Relaxed surfaces of Y3CdO (Pm-3m)

Miller indices refer to the conventional cell with roughly a = 4.8 Å. A slab's termination, or an adsorbate's site, needn't be the most stable one. Unless it was free, the lattice is the bulk crystal's, which may come from another functional.

A (100) slab (3 Cd, 3 O and 9 Y atoms), relaxed in r2SCAN+rVV10 with the first 5 atoms held:
15
Lattice="4.7596 0 0 0 4.7596 0 0 0 27.1991" pbc="T T F"
Cd 0 0 12.41
Y 2.38 2.38 12.41
Y 2.38 0 14.789
Y 0 2.38 14.789
O 2.38 2.38 14.789
Y 2.38 2.38 7.616
Cd 0 0 7.954
Y 2.38 0 10.02
Y 0 2.38 10.02
O 2.38 2.38 10.003
Cd 0 0 17.208
Y 2.38 2.38 17.16
Y 2.38 0 19.598
Y 0 2.38 19.598
O 2.38 2.38 19.565

A (221) slab (14 Cd, 14 O and 42 Y atoms), relaxed in r2SCAN+rVV10:
70
Lattice="6.7311 0 0 0 20.1934 0 0 0 26.4058" pbc="T T F"
Y 0 19.374 7.604
Cd 3.366 19.045 7.915
Y 1.699 16.302 8.24
Y 5.032 16.302 8.24
Y 1.636 6.348 8.564
Y 5.095 6.348 8.564
O 0 1.124 8.656
O 3.366 11.256 8.812
Y 0 3.422 8.987
Y 3.366 13.381 9.064
Cd 0 13.528 9.285
Cd 3.366 3.592 9.405
Y 1.685 10.407 9.795
Y 5.047 10.407 9.795
O 3.366 15.743 9.964
Y 1.701 0.705 10.08
Y 5.031 0.705 10.08
O 0 5.57 10.141
Cd 0 17.993 10.753
Y 3.366 17.994 10.758
Cd 3.366 7.777 10.961
Y 0 7.727 11.102
O 0 10.029 11.534
Y 1.689 15.145 11.487
Y 5.042 15.145 11.487
O 3.366 0.038 11.653
Y 1.673 4.962 11.687
Y 5.058 4.962 11.687
Y 0 12.306 12.22
Cd 3.366 12.341 12.286
Cd 0 2.244 12.492
Y 3.366 2.244 12.551
O 0 14.558 13.087
Y 1.683 9.536 13.203
Y 5.048 9.536 13.203
Y 1.683 19.632 13.203
Y 5.048 19.632 13.203
O 3.366 4.513 13.319
Y 0 16.827 13.855
Cd 3.366 16.827 13.913
Cd 0 6.731 14.12
Y 3.366 6.766 14.185
Y 1.693 14.109 14.719
Y 5.038 14.109 14.719
O 0 19.034 14.753
Y 1.677 3.927 14.918
Y 5.055 3.927 14.918
O 3.366 9.042 14.871
Y 3.366 11.345 15.304
Cd 0 11.295 15.444
Y 0 1.078 15.648
Cd 3.366 1.078 15.653
O 3.366 13.502 16.265
Y 1.665 18.367 16.326
Y 5.066 18.367 16.326
O 0 3.329 16.441
Y 1.681 8.665 16.611
Y 5.05 8.665 16.611
Cd 0 15.479 17.001
Cd 3.366 5.543 17.121
Y 0 5.69 17.342
Y 3.366 15.649 17.419
O 0 7.816 17.594
O 3.366 17.947 17.749
Y 1.729 12.724 17.842
Y 5.002 12.724 17.842
Y 1.666 2.769 18.166
Y 5.065 2.769 18.166
Cd 0 0.027 18.49
Y 3.366 19.891 18.802

A (111) slab (8 Cd, 8 O and 24 Y atoms), relaxed in r2SCAN+rVV10:
40
Lattice="6.7311 0 0 0 11.6586 0 0 0 26.2919" pbc="T T F"
O 0 11.639 8.052
Y 3.366 3.842 8.82
Y 1.678 0.975 8.898
Y 5.053 0.975 8.898
Y 1.654 6.789 8.918
Y 5.077 6.789 8.918
Y 0 9.687 8.903
Cd 0 3.915 9.202
Cd 3.366 9.671 9.229
O 3.366 1.972 10.386
O 0 7.748 10.435
Y 3.366 0.009 11.746
Y 1.686 2.92 11.738
Y 5.046 2.92 11.738
Cd 3.366 5.827 11.738
Cd 0 0.003 11.799
Y 0 5.841 11.785
Y 1.673 8.748 11.764
Y 5.058 8.748 11.764
O 0 3.877 13.139
O 3.366 9.725 13.152
Y 0 1.934 14.546
Cd 3.366 1.94 14.493
Y 1.693 4.854 14.528
Y 5.038 4.854 14.528
Y 3.366 7.761 14.507
Cd 0 7.775 14.553
Y 1.68 10.681 14.553
Y 5.051 10.681 14.553
O 3.366 5.854 15.857
O 0 11.63 15.906
Cd 0 3.931 17.063
Cd 3.366 9.687 17.089
Y 1.688 0.968 17.393
Y 5.043 0.968 17.393
Y 3.366 3.914 17.389
Y 1.712 6.813 17.374
Y 5.019 6.813 17.374
Y 0 9.759 17.472
O 3.366 1.962 18.24

A (211) slab (12 Cd, 12 O and 36 Y atoms), relaxed in r2SCAN+rVV10:
60
Lattice="6.7311 0 0 0 16.4878 0 0 0 26.9586" pbc="T T F"
Y 1.651 0.19 7.852
Y 5.08 0.19 7.852
Y 3.366 3.046 8.315
Cd 0 2.75 8.733
Y 3.366 10.724 8.742
O 0 15.241 8.749
Cd 0 11.207 8.927
O 0 6.775 9.008
Y 1.701 13.681 9.392
Y 5.03 13.681 9.392
Y 1.687 5.622 9.574
Y 5.044 5.622 9.574
Y 0 8.471 10.283
O 3.366 4.115 10.548
O 3.366 12.363 10.517
Cd 3.366 0.012 10.583
Cd 3.366 8.217 10.668
Y 0 16.275 10.799
Y 1.689 2.676 11.389
Y 5.042 2.676 11.389
Y 1.69 11.089 11.654
Y 5.041 11.089 11.654
Y 3.366 13.909 12.364
O 0 1.393 12.532
Cd 0 5.462 12.5
O 0 9.617 12.507
Cd 0 13.72 12.526
Y 3.366 5.336 12.583
Y 1.656 8.136 13.322
Y 5.075 8.136 13.322
Y 1.709 0.108 13.636
Y 5.022 0.108 13.636
Y 0 2.908 14.376
O 3.366 6.851 14.426
Cd 3.366 11.012 14.433
Cd 3.366 2.782 14.458
O 3.366 15.115 14.452
Y 0 10.823 14.594
Y 1.675 13.642 15.304
Y 5.056 13.642 15.304
Y 1.676 5.568 15.57
Y 5.055 5.568 15.57
Y 3.366 8.457 16.159
Cd 0 0.027 16.29
O 0 4.129 16.41
Cd 0 8.232 16.376
O 0 12.368 16.441
Y 3.366 16.261 16.676
Y 1.679 2.622 17.384
Y 5.052 2.622 17.384
Y 1.664 11.051 17.567
Y 5.067 11.051 17.567
O 3.366 1.469 17.951
Cd 3.366 13.525 18.032
Cd 3.366 5.494 18.226
O 3.366 9.49 18.21
Y 0 14.008 18.217
Y 0 5.198 18.643
Y 1.714 8.054 19.107
Y 5.017 8.054 19.107

A (311) slab (8 Cd, 8 O and 24 Y atoms), relaxed in r2SCAN+rVV10 with the first 14 atoms held:
40
Lattice="6.7311 0 0 3.3656 11.1623 0 0 0 26.7806" pbc="T T F"
Y 1.683 4.566 11.955
Y 5.048 4.566 11.955
Y 3.366 10.148 11.955
Cd 6.731 10.148 11.955
O 3.366 3.044 12.673
Y 1.683 1.522 13.39
Y 5.048 1.522 13.39
Cd 3.366 7.103 13.39
Y 6.731 7.103 13.39
O 0 0 14.108
Y 3.366 4.059 14.825
Cd 6.731 4.059 14.825
Y 5.048 9.64 14.825
Y 8.414 9.64 14.825
Y 3.366 7.999 7.663
Cd 6.731 8.123 8.005
O 3.366 0.803 8.691
Y 5.025 10.712 8.93
Y 8.438 10.712 8.93
Y 6.731 5.017 9.081
Cd 3.366 5.279 9.411
O 3.366 9.154 9.789
Y 3.366 2.158 10.321
Y 5.06 7.642 10.532
Y 8.402 7.642 10.532
Cd 6.731 2.015 10.642
O 6.731 6.065 11.248
O 6.731 8.135 15.569
Y 6.731 1.094 16.203
Cd 3.366 1.052 16.275
Y 5.028 6.592 16.296
Y 8.434 6.592 16.296
O 3.366 5.041 16.965
Cd 3.366 9.295 17.571
Y 1.686 3.621 17.75
Y 5.045 3.621 17.75
Y 6.731 9.032 17.835
O 6.731 2.11 18.324
Y 1.652 0.543 19.076
Y 5.079 0.543 19.076

A (310) slab (14 Cd, 14 O and 42 Y atoms), relaxed in r2SCAN+rVV10:
70
Lattice="9.5192 0 0 0 15.0512 0 0 0 25.8359" pbc="T T F"
Y 0.022 13.405 7.802
Cd 0.003 5.89 7.988
O 2.113 13.266 7.964
Y 2.74 11.252 8.308
Y 6.719 11.27 8.33
Y 2.372 3.621 8.437
Y 7.172 3.616 8.432
Y 4.807 8.718 8.936
Y 9.513 9.156 8.992
O 2.464 9.073 9.193
O 7.131 9.113 9.204
Cd 9.514 1.477 9.297
Cd 4.766 1.75 9.514
Y 2.651 14.417 9.717
Y 6.925 14.463 9.742
Y 2.271 6.781 9.85
Y 7.271 6.78 9.872
Y 0.009 4.438 10.682
O 2.396 4.514 10.654
O 7.143 4.503 10.657
Y 4.772 4.618 10.668
Cd 9.467 11.996 10.677
Cd 4.764 12.051 10.769
Y 2.519 9.809 11.374
Y 7.022 9.814 11.399
Y 2.405 2.281 11.5
Y 7.136 2.272 11.513
Y 0.014 14.968 11.954
Cd 0.011 7.521 12.107
Cd 4.773 7.553 12.108
O 2.397 15.041 12.124
O 7.157 15.028 12.171
Y 4.776 0.025 12.29
Y 2.39 5.271 12.915
Y 7.15 5.265 12.921
Y 2.384 12.796 12.901
Y 7.143 12.791 12.935
Y 0.017 10.511 13.546
Cd 0.013 2.982 13.728
Cd 4.771 3.015 13.729
O 7.156 10.546 13.712
O 2.397 10.559 13.664
Y 4.773 10.619 13.882
Y 2.376 8.264 14.322
Y 7.165 8.255 14.336
Y 2.262 0.721 14.437
Y 7.279 0.726 14.462
Cd 0.005 13.536 15.067
Y 0.012 5.917 15.168
O 2.384 6.033 15.179
O 7.155 6.022 15.182
Y 4.769 6.098 15.154
Cd 4.708 13.591 15.159
Y 2.512 3.756 15.963
Y 7.031 3.755 15.986
Y 2.165 11.124 16.094
Y 7.41 11.17 16.119
Cd 0.006 8.786 16.322
Cd 4.755 9.059 16.539
O 2.372 1.423 16.632
O 7.224 1.463 16.642
Y 4.754 1.38 16.844
Y 0.047 1.818 16.9
Y 2.412 6.92 17.403
Y 7.132 6.915 17.399
Y 1.96 14.317 17.506
Y 7.5 14.336 17.528
Cd 4.762 4.646 17.848
O 6.872 12.321 17.872
Y 4.782 12.182 18.034

A (221) slab (7 Cd, 7 O and 21 Y atoms), relaxed in r2SCAN+rVV10 with the first 15 atoms held:
35
Lattice="6.7311 0 0 3.3656 10.0967 0 0 0 25.6125" pbc="T T F"
Y 1.683 0.561 10.823
Y 5.048 0.561 10.823
O 6.731 5.609 10.823
Cd 3.366 7.853 11.616
Y 6.731 7.853 11.616
O 3.366 0 12.41
Y 1.683 5.048 12.41
Y 5.048 5.048 12.41
Y 3.366 2.244 13.203
Cd 6.731 2.244 13.203
O 3.366 4.487 13.996
Y 5.048 9.536 13.996
Y 8.414 9.536 13.996
Y 3.366 6.731 14.789
Cd 6.731 6.731 14.789
Y 1.638 1.892 7.698
Y 5.093 1.892 7.698
O 3.366 6.908 8.064
Y 3.366 9.044 8.27
Cd 6.731 9.198 8.567
Y 5.04 6.075 9.069
Y 8.422 6.075 9.069
O 6.731 1.181 9.294
Cd 3.366 3.371 10.079
Y 6.731 3.331 10.225
Y 1.7 3.885 15.574
Y 5.031 3.885 15.574
O 3.366 9.001 15.556
Cd 3.366 1.026 16.21
Y 6.731 1.178 16.55
O 6.731 3.449 16.987
Y 5.033 8.41 17.286
Y 8.429 8.41 17.286
Cd 3.366 5.716 17.692
Y 6.731 5.372 18.065
